Relaxed surfaces of WReB4 (Pmma)

Miller indices refer to the conventional cell with roughly a = 7.6 Å, b = 2.9 Å, c = 5.0 Å. A slab's termination, or an adsorbate's site, needn't be the most stable one. Unless it was free, the lattice is the bulk crystal's, which may come from another functional.

A (001) slab (24 B, 6 Re and 6 W atoms), relaxed in r2SCAN:
36
Lattice="2.9083 0 0 0 7.5972 0 0 0 28.1979" pbc="T T F"
Re 1.454 1.899 7.586
B 1.454 4.113 7.551
B 1.454 7.283 7.551
B 0 0.341 8.104
B 0 3.458 8.104
W 0 5.698 8.212
W 0 1.899 9.906
B 0 4.151 9.912
B 0 7.245 9.912
B 1.454 0.322 10.74
B 1.454 3.476 10.74
Re 1.454 5.698 10.727
Re 1.454 1.899 12.429
B 1.454 4.128 12.413
B 1.454 7.267 12.413
B 0 0.339 13.247
B 0 3.459 13.247
W 0 5.698 13.263
W 0 1.899 14.935
B 0 4.138 14.951
B 0 7.258 14.951
B 1.454 0.33 15.785
B 1.454 3.469 15.785
Re 1.454 5.698 15.769
Re 1.454 1.899 17.471
B 1.454 4.121 17.458
B 1.454 7.275 17.458
B 0 0.352 18.286
B 0 3.446 18.286
W 0 5.698 18.292
W 0 1.899 19.986
B 0 4.14 20.094
B 0 7.256 20.094
B 1.454 0.314 20.647
B 1.454 3.484 20.647
Re 1.454 5.698 20.612

A (011) slab (40 B, 10 Re and 10 W atoms), relaxed in r2SCAN:
60
Lattice="5.8199 0 0 0 7.5972 0 0 0 25.6647" pbc="T T F"
W 1.454 1.899 7.538
Re 4.363 1.899 7.571
B 4.365 4.126 7.563
B 1.452 4.163 7.578
B 1.452 7.233 7.578
B 4.365 7.27 7.563
B 0 0.321 8.07
B 2.911 0.345 8.124
B 0 3.478 8.07
B 2.911 3.454 8.124
W 2.914 5.698 8.228
Re 5.817 5.698 8.237
W 0.017 1.899 9.876
Re 2.899 1.899 9.906
B 2.916 4.127 9.903
B 5.813 4.153 9.907
B 5.813 7.243 9.907
B 2.916 7.269 9.903
B 1.463 0.342 10.738
B 4.362 0.325 10.719
B 1.463 3.457 10.738
B 4.362 3.474 10.719
W 1.455 5.698 10.729
Re 4.371 5.698 10.727
Re 1.454 1.899 12.42
W 4.371 1.899 12.415
B 1.463 4.127 12.418
B 4.362 4.14 12.408
B 1.463 7.269 12.418
B 4.362 7.256 12.408
B 2.91 0.328 13.246
B 2.91 3.47 13.246
W 0.002 5.698 13.25
Re 2.919 5.698 13.244
B 0.012 0.341 13.257
B 0.012 3.457 13.257
Re 0.002 1.899 14.938
W 2.919 1.899 14.935
B 0.011 4.123 14.945
B 2.91 4.14 14.927
B 0.011 7.273 14.945
B 2.91 7.255 14.927
B 1.457 0.329 15.762
B 4.38 0.354 15.758
B 4.38 3.445 15.758
B 1.457 3.47 15.762
Re 1.475 5.698 15.759
W 4.356 5.698 15.789
W 1.459 1.899 17.437
Re 4.376 1.899 17.428
B 1.462 4.143 17.541
B 1.462 7.253 17.541
B 4.373 4.119 17.595
B 4.373 7.276 17.595
B 0.009 0.328 18.101
B 2.921 0.364 18.087
B 2.921 3.434 18.087
B 0.009 3.471 18.101
Re 0.01 5.698 18.094
W 2.919 5.698 18.127

A (010) slab (32 B, 8 Re and 8 W atoms), relaxed in r2SCAN with the first 24 atoms held:
48
Lattice="5.0411 0 0 0 7.5972 0 0 0 24.9189" pbc="T T F"
B 3.369 0.34 10.278
W 1.681 1.899 10.278
B 3.369 3.458 10.278
B 1.672 4.139 10.278
W 3.36 5.698 10.278
B 1.672 7.257 10.278
B 0.833 0.325 11.732
Re 4.198 1.899 11.732
B 0.833 3.473 11.732
B 4.208 4.124 11.732
Re 0.843 5.698 11.732
B 4.208 7.272 11.732
B 3.369 0.34 13.187
W 1.681 1.899 13.187
B 3.369 3.458 13.187
B 1.672 4.139 13.187
W 3.36 5.698 13.187
B 1.672 7.257 13.187
B 0.833 0.325 14.641
Re 4.198 1.899 14.641
B 0.833 3.473 14.641
B 4.208 4.124 14.641
Re 0.843 5.698 14.641
B 4.208 7.272 14.641
B 3.281 0.336 7.518
W 1.754 1.899 7.547
B 3.281 3.463 7.518
B 1.761 4.134 7.518
W 3.287 5.698 7.547
B 1.761 7.261 7.518
B 0.807 0.329 8.807
Re 4.206 1.899 8.796
B 0.807 3.47 8.807
B 4.234 4.127 8.807
Re 0.836 5.698 8.796
B 4.234 7.268 8.807
B 3.337 0.349 16.132
W 1.663 1.899 16.149
B 3.337 3.449 16.132
B 1.705 4.148 16.132
W 3.378 5.698 16.149
B 1.705 7.248 16.132
Re 4.346 1.899 17.347
Re 0.695 5.698 17.347
B 0.772 0.283 17.464
B 0.772 3.516 17.464
B 4.269 4.082 17.464
B 4.269 7.314 17.464

A (013) slab (64 B, 16 Re and 16 W atoms), relaxed in r2SCAN:
96
Lattice="7.5972 0 0 0 10.0765 0 0 0 26.3946" pbc="T T F"
B 0.298 0.759 7.431
B 3.5 0.759 7.431
W 1.899 9.345 7.509
B 4.143 9.322 7.478
B 7.252 9.322 7.478
Re 5.698 0.719 7.575
B 4.137 1.77 8.669
B 7.259 1.77 8.669
B 0.344 8.304 8.689
B 3.455 8.304 8.689
W 1.899 1.668 8.81
W 5.698 8.376 8.824
B 0.302 3.294 9.004
B 3.497 3.294 9.004
Re 5.698 3.272 8.997
Re 1.899 6.794 8.995
B 4.111 6.764 9.01
B 7.285 6.764 9.01
B 0.36 0.827 10.299
B 3.438 0.827 10.299
W 5.698 0.816 10.261
W 1.899 4.18 10.274
B 4.152 4.223 10.29
B 7.244 4.223 10.29
B 0.34 5.848 10.289
B 3.459 5.848 10.289
Re 5.698 5.881 10.278
B 4.136 9.227 10.277
B 7.259 9.227 10.277
Re 1.899 9.263 10.258
Re 1.899 1.669 11.74
B 4.124 1.66 11.74
B 7.271 1.66 11.74
W 5.698 3.337 11.749
W 1.899 6.726 11.748
B 4.14 6.724 11.743
B 7.256 6.724 11.743
B 0.326 8.408 11.724
B 3.473 8.408 11.724
Re 5.698 8.402 11.737
B 0.342 3.343 11.756
B 3.456 3.343 11.756
B 0.325 0.837 13.192
B 3.474 0.837 13.192
Re 5.698 0.83 13.208
Re 1.899 4.198 13.186
B 4.123 4.192 13.203
B 7.272 4.192 13.203
B 0.339 5.869 13.206
B 3.459 5.869 13.206
W 5.698 5.872 13.188
W 1.899 9.233 13.207
B 4.138 9.236 13.189
B 7.258 9.236 13.189
W 1.899 1.692 14.646
B 4.141 1.686 14.639
B 7.255 1.686 14.639
W 5.698 8.379 14.646
B 0.326 3.368 14.654
B 3.473 3.368 14.654
Re 5.698 3.36 14.654
Re 1.899 6.703 14.658
B 4.125 6.697 14.671
B 7.271 6.697 14.671
B 0.341 8.381 14.651
B 3.457 8.381 14.651
B 0.353 0.805 16.105
B 3.446 0.805 16.105
W 5.698 0.849 16.12
W 1.899 4.213 16.133
B 4.159 4.201 16.096
B 7.237 4.201 16.096
Re 5.698 5.842 16.137
B 0.338 5.878 16.117
B 3.461 5.878 16.117
Re 1.899 9.224 16.116
B 4.138 9.257 16.106
B 7.257 9.257 16.106
B 4.101 1.735 17.391
B 7.295 1.735 17.391
Re 1.899 1.756 17.397
B 0.312 8.341 17.385
B 3.486 8.341 17.385
Re 5.698 8.311 17.4
W 5.698 3.36 17.585
W 1.899 6.729 17.57
B 0.338 3.259 17.725
B 3.46 3.259 17.725
B 4.142 6.801 17.706
B 7.254 6.801 17.706
Re 1.899 4.31 18.82
B 0.345 5.783 18.917
B 3.454 5.783 18.917
W 5.698 5.76 18.885
B 4.097 4.27 18.963
B 7.299 4.27 18.963
